Relaxed structures from a DFT study of interstitial H near the interface of pseudomorphic Si0.5Ge0.5 on Si(001)

They can include metastable forms and reference structures, such as a clean host or a free molecule. Learned potentials proposed many of the starting structures, and made any amorphous part.

A periodic cell (Ge60HSi180, charge -1), relaxed in r2SCAN:
241
Lattice="12.174 0 0 0 12.174 0 0 0 33.1968" pbc="T T T"
Ge 7.906 0.607 0.701
Si 11.589 1.821 0.683
Si 3.042 3.027 0.745
Si 6.671 4.272 0.688
Ge 10.34 5.477 0.679
Ge 1.829 6.674 0.729
Si 5.462 7.97 0.703
Ge 9.11 9.171 0.71
Ge 0.622 10.311 0.707
Si 4.264 11.578 0.739
Ge 0.018 0.019 2.115
Si 3.651 1.212 2.126
Ge 7.247 2.459 2.124
Ge 10.997 3.631 2.104
Si 2.411 4.822 2.126
Ge 6.071 6.116 2.069
Ge 9.776 7.326 2.135
Si 1.225 8.502 2.134
Si 4.888 9.769 2.11
Si 8.479 10.974 2.132
Si 1.853 0.612 3.514
Si 5.438 1.806 3.535
Ge 9.132 3.047 3.525
Si 0.621 4.258 3.529
Ge 4.227 5.479 3.514
Ge 7.9 6.733 3.538
Si 11.625 7.887 3.519
Ge 3.053 9.152 3.522
Si 6.682 10.381 3.514
Ge 10.315 11.561 3.519
Si 6.073 0.008 4.914
Ge 1.221 2.42 4.938
Si 0.012 6.074 4.886
Si 3.646 7.311 4.915
Si 7.291 8.582 4.891
Ge 10.993 9.706 4.917
Si 2.463 11.011 4.912
Ge 9.717 1.217 4.999
Ge 4.855 3.631 4.966
Ge 8.49 4.866 4.967
Si 7.844 0.627 6.341
Ge 10.387 5.481 6.348
Ge 1.818 6.688 6.309
Ge 5.478 7.95 6.283
Ge 9.121 9.096 6.33
Ge 0.644 10.428 6.344
Si 4.255 11.609 6.292
Si 11.571 1.823 6.375
Si 3.015 3.063 6.37
Si 6.682 4.24 6.37
Si 7.248 2.425 7.726
Si 10.977 3.629 7.73
Si 2.388 4.858 7.713
Ge 6.137 6.122 7.718
Ge 4.838 9.794 7.716
Ge 8.542 10.991 7.73
Si 0.002 0.049 7.789
Ge 3.643 1.228 7.753
Si 9.734 7.286 7.764
Ge 1.222 8.546 7.753
H 4.802 3.853 7.988
Si 4.351 5.135 8.92
Ge 9.119 3.01 9.078
Si 7.939 6.717 9.133
Si 10.377 11.551 9.143
Si 1.818 0.611 9.166
Si 5.471 1.878 9.152
Ge 0.603 4.251 9.165
Ge 11.542 7.908 9.181
Ge 3.062 9.102 9.215
Ge 6.7 10.359 9.158
Ge 8.505 4.87 10.513
Ge 3.722 7.097 10.465
Si 2.412 10.979 10.529
Ge 6.106 0.061 10.562
Ge 9.735 1.183 10.555
Si 1.27 2.421 10.569
Si 4.842 3.599 10.609
Si 0.043 6.087 10.577
Ge 7.306 8.495 10.582
Si 10.917 9.754 10.553
Ge 10.366 5.496 11.938
Si 1.873 6.644 11.93
Si 5.446 7.864 11.932
Ge 0.593 10.36 11.932
Ge 4.22 11.595 11.947
Si 7.928 0.614 12.004
Ge 11.608 1.807 11.965
Si 3.041 3.042 11.991
Ge 6.673 4.225 11.983
Si 9.123 9.187 11.959
Ge 1.226 8.466 13.319
Ge 4.888 9.709 13.319
Si 3.643 1.242 13.357
Si 7.342 2.418 13.381
Ge 10.959 3.657 13.401
Si 2.428 4.861 13.361
Ge 6.057 6.097 13.407
Ge 9.691 7.342 13.361
Si 8.561 10.983 13.357
Si 12.161 12.149 13.38
Ge 1.826 0.604 14.745
Ge 5.482 1.828 14.769
Si 9.108 3.059 14.777
Si 0.635 4.278 14.755
Si 4.217 5.451 14.785
Si 7.906 6.67 14.786
Ge 11.548 7.947 14.789
Ge 3.063 9.072 14.777
Ge 6.727 10.376 14.756
Si 10.359 11.557 14.753
Si 6.085 0 16.187
Ge 9.731 1.216 16.158
Ge 1.219 2.465 16.182
Si 4.865 3.669 16.168
Si 8.515 4.865 16.158
Ge 0.007 6.07 16.187
Si 3.654 7.249 16.187
Ge 7.316 8.499 16.186
Si 10.946 9.781 16.18
Ge 2.442 10.938 16.195
Si 6.692 4.268 17.529
Si 7.89 0.6 17.558
Si 11.559 1.831 17.572
Si 3.077 3.054 17.562
Si 10.32 5.458 17.553
Si 1.846 6.695 17.575
Si 5.455 7.892 17.558
Si 9.155 9.143 17.564
Si 0.582 10.349 17.566
Si 4.287 11.566 17.567
Si 12.17 0.005 18.924
Si 3.662 1.219 18.919
Si 7.297 2.441 18.903
Si 10.943 3.651 18.926
Si 2.445 4.867 18.929
Si 6.088 6.08 18.916
Si 9.746 7.301 18.91
Si 1.212 8.522 18.919
Si 4.868 9.729 18.917
Si 8.517 10.957 18.921
Si 1.829 0.612 20.276
Si 5.482 1.831 20.28
Si 9.118 3.042 20.28
Si 0.606 4.259 20.277
Si 4.267 5.476 20.288
Si 7.915 6.698 20.272
Si 11.566 7.903 20.281
Si 3.038 9.136 20.278
Si 6.694 10.338 20.28
Si 10.342 11.57 20.282
Si 9.731 1.218 21.644
Si 1.215 2.435 21.638
Si 4.872 3.652 21.648
Si 8.519 4.872 21.638
Si 0.002 6.082 21.644
Si 3.652 7.308 21.638
Si 7.305 8.518 21.642
Si 10.953 9.736 21.635
Si 2.433 10.961 21.64
Si 6.087 12.172 21.635
Si 7.909 0.605 23.003
Si 11.561 1.828 23
Si 3.04 3.045 23
Si 6.697 4.263 23.005
Si 10.347 5.477 23.001
Si 1.827 6.697 23.001
Si 5.477 7.914 23.001
Si 9.131 9.128 23.002
Si 0.604 10.35 22.997
Si 4.26 11.569 22.998
Si 12.169 0.001 24.361
Si 3.65 1.22 24.36
Si 7.304 2.434 24.362
Si 10.955 3.653 24.363
Si 2.434 4.871 24.362
Si 6.085 6.089 24.364
Si 9.739 7.303 24.363
Si 1.214 8.524 24.359
Si 4.869 9.741 24.359
Si 8.52 10.954 24.363
Si 1.823 0.614 25.719
Si 5.476 1.828 25.72
Si 9.13 3.042 25.724
Si 0.607 4.266 25.723
Si 4.259 5.478 25.723
Si 7.913 6.695 25.724
Si 11.564 7.916 25.724
Si 3.041 9.134 25.718
Si 6.693 10.347 25.722
Si 10.344 11.566 25.724
Si 6.084 0.001 27.08
Si 9.738 1.218 27.088
Si 1.217 2.441 27.082
Si 4.87 3.652 27.084
Si 8.52 4.867 27.085
Si 12.172 6.092 27.087
Si 3.647 7.306 27.078
Si 7.301 8.521 27.083
Si 10.953 9.742 27.086
Si 2.433 10.961 27.076
Si 7.906 0.61 28.444
Si 11.568 1.83 28.444
Si 3.043 3.049 28.444
Si 6.694 4.258 28.448
Si 10.345 5.479 28.445
Si 1.825 6.703 28.446
Si 5.472 7.909 28.438
Si 9.124 9.134 28.447
Si 0.61 10.355 28.439
Si 4.257 11.568 28.439
Si 0.011 0.007 29.805
Si 3.65 1.22 29.802
Si 7.297 2.43 29.812
Si 10.959 3.654 29.807
Si 2.438 4.877 29.806
Si 6.077 6.084 29.803
Si 9.727 7.304 29.804
Si 1.217 8.534 29.803
Si 4.865 9.737 29.791
Si 8.516 10.963 29.807
Si 1.837 0.608 31.176
Si 5.464 1.831 31.175
Si 9.129 3.042 31.163
Si 0.618 4.258 31.164
Si 4.258 5.482 31.179
Si 7.896 6.699 31.166
Si 11.558 7.92 31.151
Si 3.047 9.136 31.165
Si 6.681 10.352 31.157
Si 10.354 11.576 31.155
Si 9.765 1.226 32.524
Si 1.237 2.437 32.539
Si 4.845 3.651 32.549
Si 8.483 4.858 32.513
Si 0.004 6.094 32.495
Si 3.666 7.322 32.532
Si 7.273 8.528 32.52
Si 10.951 9.748 32.502
Si 2.47 10.961 32.537
Si 6.055 12.167 32.523

A periodic cell (Ge60HSi180, charge -1), relaxed in r2SCAN:
241
Lattice="12.174 0 0 0 12.174 0 0 0 33.1968" pbc="T T T"
Ge 7.916 0.587 0.69
Si 11.595 1.812 0.67
Si 3.049 3.014 0.728
Si 6.679 4.259 0.672
Ge 10.35 5.465 0.666
Ge 1.835 6.657 0.709
Si 5.47 7.956 0.685
Ge 9.124 9.153 0.697
Ge 0.641 10.297 0.689
Si 4.273 11.564 0.724
Ge 6.079 6.101 2.05
Ge 0.044 0.009 2.091
Si 3.658 1.199 2.105
Ge 7.258 2.445 2.103
Ge 11.003 3.622 2.096
Si 2.419 4.807 2.107
Ge 9.791 7.31 2.128
Si 1.23 8.479 2.114
Si 4.898 9.751 2.089
Si 8.488 10.95 2.119
Si 1.87 0.606 3.505
Si 5.452 1.779 3.504
Ge 9.135 3.035 3.513
Si 0.632 4.25 3.515
Ge 4.233 5.466 3.493
Ge 7.904 6.723 3.52
Si 11.642 7.869 3.514
Ge 3.059 9.124 3.489
Si 6.689 10.349 3.499
Ge 10.345 11.537 3.477
Ge 9.763 1.188 4.948
Ge 1.232 2.422 4.934
Ge 4.87 3.607 4.929
Si 0.028 6.054 4.882
Si 3.648 7.291 4.896
Si 7.29 8.553 4.894
Ge 11 9.692 4.894
Si 2.46 10.975 4.871
Si 6.089 12.159 4.883
Ge 8.502 4.867 4.954
Si 4.265 11.553 6.232
Si 7.896 0.581 6.272
Si 6.687 4.216 6.338
Ge 10.396 5.472 6.34
Ge 1.847 6.652 6.309
Ge 5.476 7.886 6.284
Ge 9.131 9.079 6.313
Ge 0.65 10.415 6.322
Si 11.585 1.812 6.364
Si 3.047 3.059 6.354
Si 7.348 2.39 7.625
Ge 3.62 1.159 7.667
Si 10.994 3.622 7.716
Si 2.46 4.84 7.747
Ge 1.201 8.521 7.729
Ge 4.854 9.763 7.686
Ge 8.563 10.978 7.711
Si 0.017 0.037 7.775
Ge 6.09 6.036 7.752
Si 9.725 7.271 7.752
Si 5.61 1.541 8.869
Ge 9.138 3.007 9.075
Si 4.219 5.516 9.141
Si 7.929 6.683 9.115
Ge 6.714 10.33 9.13
Si 10.39 11.546 9.13
Si 1.822 0.634 9.159
Ge 0.62 4.251 9.155
Ge 11.526 7.907 9.176
Ge 3.024 9.182 9.167
H 5.134 2.765 9.804
Ge 9.744 1.177 10.542
Ge 8.512 4.864 10.506
Si 10.915 9.756 10.546
Si 2.391 11.017 10.533
Ge 6.128 0.002 10.582
Si 1.257 2.432 10.563
Si 0.025 6.086 10.562
Ge 3.644 7.313 10.59
Ge 7.322 8.478 10.564
Si 4.71 3.963 10.803
Ge 10.36 5.5 11.943
Ge 0.579 10.379 11.933
Ge 4.201 11.626 11.945
Si 7.939 0.636 12.001
Ge 11.6 1.819 11.968
Si 2.97 3.078 12.034
Ge 6.703 4.279 12.018
Si 1.809 6.654 11.969
Si 5.487 7.907 11.97
Si 9.124 9.193 11.954
Ge 1.209 8.5 13.339
Ge 4.882 9.751 13.335
Si 8.555 10.993 13.35
Si 3.644 1.271 13.361
Si 7.323 2.425 13.382
Ge 10.946 3.665 13.411
Si 2.389 4.888 13.405
Ge 6.06 6.13 13.443
Ge 9.687 7.352 13.363
Si 12.155 12.166 13.383
Ge 1.821 0.628 14.745
Ge 5.474 1.847 14.78
Si 9.091 3.075 14.779
Si 0.601 4.3 14.791
Si 4.206 5.469 14.798
Si 7.914 6.697 14.812
Ge 11.534 7.962 14.804
Ge 3.059 9.092 14.786
Ge 6.731 10.398 14.765
Si 10.351 11.574 14.753
Si 6.079 0.018 16.195
Ge 9.719 1.231 16.158
Ge 1.21 2.479 16.193
Si 4.856 3.688 16.181
Si 8.508 4.878 16.168
Ge 12.159 6.093 16.212
Si 3.648 7.267 16.198
Ge 7.313 8.524 16.203
Si 10.936 9.802 16.184
Ge 2.436 10.962 16.2
Si 6.685 4.283 17.538
Si 7.884 0.616 17.564
Si 11.548 1.842 17.574
Si 3.07 3.068 17.57
Si 10.303 5.474 17.571
Si 1.839 6.711 17.582
Si 5.45 7.908 17.567
Si 9.151 9.164 17.575
Si 0.575 10.366 17.567
Si 4.283 11.582 17.573
Si 12.162 0.018 18.929
Si 3.657 1.232 18.922
Si 7.293 2.455 18.908
Si 10.937 3.662 18.932
Si 2.439 4.88 18.933
Si 6.082 6.093 18.921
Si 9.734 7.318 18.921
Si 1.206 8.539 18.922
Si 4.863 9.743 18.921
Si 8.513 10.975 18.93
Si 1.825 0.622 20.278
Si 5.479 1.842 20.283
Si 9.115 3.051 20.285
Si 0.602 4.269 20.28
Si 4.263 5.487 20.29
Si 7.907 6.711 20.28
Si 11.562 7.915 20.284
Si 3.034 9.147 20.281
Si 6.69 10.35 20.284
Si 10.339 11.582 20.29
Si 6.084 0.009 21.637
Si 9.73 1.228 21.648
Si 1.212 2.443 21.64
Si 4.869 3.661 21.649
Si 8.516 4.882 21.639
Si 12.172 6.091 21.643
Si 3.648 7.317 21.64
Si 7.299 8.529 21.647
Si 10.95 9.745 21.637
Si 2.43 10.97 21.642
Si 7.907 0.612 23.003
Si 11.561 1.834 23
Si 3.039 3.051 23
Si 6.696 4.269 23.004
Si 10.345 5.483 22.999
Si 1.825 6.703 23
Si 5.473 7.921 23.003
Si 9.128 9.134 23.001
Si 0.603 10.355 22.997
Si 4.259 11.575 22.998
Si 12.169 0.006 24.36
Si 3.65 1.224 24.358
Si 7.304 2.439 24.36
Si 10.955 3.659 24.362
Si 2.433 4.876 24.359
Si 6.084 6.093 24.361
Si 9.739 7.307 24.361
Si 1.213 8.529 24.358
Si 4.867 9.747 24.358
Si 8.519 10.959 24.361
Si 1.824 0.614 25.716
Si 5.478 1.829 25.717
Si 9.131 3.043 25.721
Si 0.608 4.268 25.72
Si 4.26 5.479 25.719
Si 7.914 6.696 25.72
Si 11.565 7.918 25.721
Si 3.042 9.135 25.715
Si 6.694 10.348 25.718
Si 10.345 11.568 25.721
Si 6.087 0 27.075
Si 9.74 1.217 27.081
Si 1.219 2.44 27.075
Si 4.872 3.652 27.078
Si 8.522 4.867 27.079
Si 0 6.091 27.08
Si 3.65 7.306 27.073
Si 7.305 8.52 27.077
Si 10.956 9.742 27.08
Si 2.435 10.961 27.072
Si 7.911 0.606 28.436
Si 11.571 1.825 28.435
Si 3.047 3.044 28.436
Si 6.698 4.253 28.44
Si 10.349 5.475 28.437
Si 1.829 6.699 28.438
Si 5.478 7.904 28.43
Si 9.129 9.13 28.439
Si 0.614 10.352 28.432
Si 4.261 11.565 28.433
Si 0.015 0.002 29.797
Si 3.654 1.215 29.794
Si 7.302 2.425 29.803
Si 10.962 3.647 29.798
Si 2.442 4.872 29.796
Si 6.082 6.078 29.794
Si 9.733 7.299 29.796
Si 1.222 8.529 29.794
Si 4.873 9.731 29.781
Si 8.522 10.958 29.799
Si 11.566 7.913 31.141
Si 6.689 10.344 31.148
Si 10.36 11.569 31.146
Si 1.841 0.601 31.167
Si 5.471 1.822 31.163
Si 9.135 3.032 31.154
Si 0.622 4.248 31.151
Si 4.264 5.473 31.167
Si 7.904 6.69 31.154
Si 3.057 9.127 31.15
Si 9.772 1.215 32.513
Si 1.241 2.43 32.525
Si 4.852 3.64 32.535
Si 8.491 4.849 32.501
Si 0.009 6.082 32.477
Si 3.672 7.311 32.517
Si 7.284 8.516 32.507
Si 10.963 9.74 32.49
Si 2.483 10.949 32.518
Si 6.062 12.158 32.512

A periodic cell (Ge60HSi180, charge +1), relaxed in r2SCAN:
241
Lattice="12.174 0 0 0 12.174 0 0 0 33.1968" pbc="T T T"
Ge 7.908 0.585 0.693
Si 11.589 1.81 0.671
Si 3.043 3.013 0.734
Si 6.672 4.256 0.673
Ge 10.341 5.466 0.66
Ge 1.835 6.656 0.713
Si 5.464 7.952 0.693
Ge 9.119 9.158 0.698
Ge 0.631 10.299 0.695
Si 4.267 11.561 0.729
Ge 0.033 0.009 2.1
Si 3.652 1.196 2.114
Ge 7.251 2.442 2.109
Ge 10.991 3.621 2.088
Si 2.417 4.806 2.117
Ge 6.074 6.094 2.059
Ge 9.796 7.314 2.121
Si 1.227 8.479 2.118
Si 4.894 9.749 2.1
Si 8.48 10.949 2.128
Si 1.858 0.606 3.509
Si 5.444 1.784 3.513
Ge 9.127 3.04 3.51
Si 0.613 4.255 3.504
Ge 4.234 5.455 3.51
Ge 7.909 6.73 3.505
Si 11.64 7.871 3.518
Ge 3.052 9.127 3.497
Si 6.681 10.351 3.514
Ge 10.327 11.549 3.489
Ge 1.216 2.43 4.923
Ge 8.505 4.88 4.945
Si 0.032 6.054 4.894
Si 3.651 7.289 4.906
Si 7.288 8.544 4.898
Ge 10.992 9.695 4.899
Si 2.455 10.977 4.888
Si 6.08 12.162 4.898
Ge 9.742 1.202 4.968
Ge 4.872 3.593 4.964
Si 4.256 11.55 6.249
Si 7.879 0.589 6.298
Si 6.722 4.207 6.339
Ge 10.395 5.47 6.339
Ge 1.855 6.641 6.318
Ge 5.48 7.875 6.291
Ge 9.126 9.072 6.312
Ge 0.64 10.408 6.327
Si 11.578 1.812 6.36
Si 3.019 3.024 6.352
Ge 3.581 1.133 7.697
Si 7.362 2.395 7.673
Si 11.005 3.623 7.722
Ge 1.206 8.511 7.737
Ge 4.852 9.752 7.697
Ge 8.553 10.968 7.712
Si 12.17 0.029 7.779
Si 2.489 4.824 7.766
Ge 6.086 6.019 7.769
Si 9.728 7.271 7.755
H 4.941 3.446 8.015
Si 5.359 2.194 8.871
Ge 9.156 3.029 9.087
Si 7.913 6.724 9.11
Ge 6.677 10.43 9.125
Si 10.366 11.56 9.132
Si 1.791 0.609 9.168
Ge 0.634 4.25 9.151
Si 4.25 5.445 9.185
Ge 11.525 7.911 9.178
Ge 3.024 9.168 9.174
Ge 6.067 0.163 10.518
Ge 8.508 4.893 10.52
Si 10.914 9.767 10.55
Si 2.391 11 10.548
Ge 9.742 1.193 10.564
Si 1.266 2.426 10.572
Si 4.821 3.678 10.639
Si 0.036 6.086 10.562
Ge 3.653 7.282 10.578
Ge 7.305 8.537 10.565
Ge 10.369 5.507 11.938
Si 9.12 9.208 11.948
Ge 0.575 10.374 11.942
Ge 4.214 11.649 11.924
Si 7.902 0.65 11.977
Ge 11.608 1.818 11.971
Si 3.029 3.054 11.996
Ge 6.682 4.247 11.986
Si 1.818 6.655 11.965
Si 5.479 7.918 11.953
Ge 1.209 8.493 13.344
Ge 4.896 9.758 13.333
Si 8.544 11.002 13.346
Si 3.632 1.26 13.376
Si 7.343 2.436 13.394
Ge 10.956 3.667 13.409
Si 2.424 4.872 13.377
Ge 6.056 6.114 13.418
Ge 9.691 7.358 13.361
Si 12.157 12.165 13.393
Si 10.342 11.582 14.748
Ge 1.815 0.624 14.758
Ge 5.477 1.851 14.773
Si 9.105 3.08 14.785
Si 0.627 4.296 14.764
Si 4.21 5.477 14.79
Si 7.906 6.695 14.788
Ge 11.534 7.966 14.803
Ge 3.058 9.108 14.777
Ge 6.731 10.407 14.766
Si 6.081 0.026 16.198
Ge 9.727 1.234 16.166
Ge 1.214 2.484 16.194
Si 4.864 3.691 16.174
Si 8.512 4.886 16.165
Ge 0.002 6.088 16.197
Si 3.655 7.278 16.189
Ge 7.314 8.518 16.194
Si 10.934 9.805 16.184
Ge 2.436 10.961 16.21
Si 6.689 4.288 17.533
Si 7.887 0.62 17.565
Si 11.553 1.848 17.579
Si 3.074 3.075 17.566
Si 10.315 5.477 17.56
Si 1.843 6.72 17.575
Si 5.452 7.914 17.562
Si 9.151 9.163 17.571
Si 0.572 10.368 17.57
Si 4.284 11.585 17.574
Si 12.167 0.022 18.93
Si 3.66 1.238 18.923
Si 7.295 2.46 18.909
Si 10.939 3.667 18.931
Si 2.444 4.887 18.93
Si 6.086 6.097 18.92
Si 9.742 7.318 18.916
Si 1.207 8.541 18.922
Si 4.866 9.747 18.923
Si 8.513 10.975 18.928
Si 1.827 0.626 20.278
Si 5.48 1.846 20.283
Si 9.115 3.056 20.285
Si 0.605 4.275 20.276
Si 4.265 5.492 20.29
Si 7.913 6.713 20.276
Si 11.564 7.917 20.284
Si 3.035 9.15 20.28
Si 6.692 10.352 20.285
Si 10.34 11.583 20.286
Si 6.085 0.011 21.637
Si 9.73 1.23 21.646
Si 1.214 2.448 21.638
Si 4.869 3.665 21.649
Si 8.517 4.885 21.64
Si 0 6.094 21.645
Si 3.649 7.321 21.64
Si 7.303 8.53 21.645
Si 10.952 9.749 21.638
Si 2.432 10.973 21.642
Si 7.908 0.614 23.003
Si 11.562 1.837 22.999
Si 3.039 3.054 23
Si 6.696 4.272 23.005
Si 10.346 5.485 23
Si 1.826 6.705 23.001
Si 5.476 7.922 23.001
Si 9.13 9.136 23.002
Si 0.604 10.358 22.997
Si 4.26 11.577 22.998
Si 12.168 0.008 24.359
Si 3.649 1.226 24.358
Si 7.303 2.441 24.361
Si 10.954 3.659 24.362
Si 2.433 4.878 24.361
Si 6.084 6.095 24.363
Si 9.739 7.309 24.362
Si 1.213 8.531 24.358
Si 4.868 9.748 24.358
Si 8.519 10.96 24.362
Si 1.823 0.616 25.716
Si 5.476 1.829 25.717
Si 9.13 3.043 25.722
Si 0.607 4.268 25.72
Si 4.259 5.48 25.721
Si 7.913 6.696 25.721
Si 11.564 7.918 25.722
Si 3.041 9.136 25.715
Si 6.693 10.348 25.719
Si 10.345 11.569 25.721
Si 6.084 0.001 27.076
Si 9.737 1.217 27.084
Si 1.216 2.441 27.077
Si 4.869 3.652 27.079
Si 8.52 4.867 27.082
Si 12.171 6.091 27.083
Si 3.646 7.307 27.074
Si 7.302 8.521 27.079
Si 10.953 9.742 27.082
Si 2.433 10.961 27.073
Si 7.907 0.605 28.439
Si 11.568 1.826 28.438
Si 3.045 3.044 28.438
Si 6.695 4.253 28.442
Si 10.346 5.474 28.441
Si 1.826 6.699 28.44
Si 5.474 7.905 28.431
Si 9.125 9.13 28.441
Si 0.611 10.351 28.434
Si 4.258 11.564 28.434
Si 0.012 0.002 29.797
Si 3.65 1.214 29.796
Si 7.297 2.424 29.806
Si 10.958 3.646 29.8
Si 2.439 4.871 29.797
Si 6.077 6.078 29.795
Si 9.729 7.299 29.798
Si 1.218 8.528 29.796
Si 4.868 9.731 29.785
Si 8.517 10.956 29.802
Si 11.562 7.911 31.144
Si 10.356 11.568 31.145
Si 1.838 0.599 31.169
Si 5.465 1.82 31.167
Si 9.129 3.03 31.156
Si 0.62 4.246 31.152
Si 4.26 5.472 31.169
Si 7.897 6.689 31.155
Si 3.051 9.126 31.154
Si 6.683 10.341 31.153
Si 9.765 1.212 32.517
Si 1.238 2.428 32.53
Si 4.845 3.639 32.538
Si 8.482 4.848 32.501
Si 0.008 6.08 32.483
Si 3.669 7.31 32.52
Si 7.279 8.512 32.514
Si 10.958 9.74 32.493
Si 2.477 10.948 32.525
Si 6.056 12.155 32.516
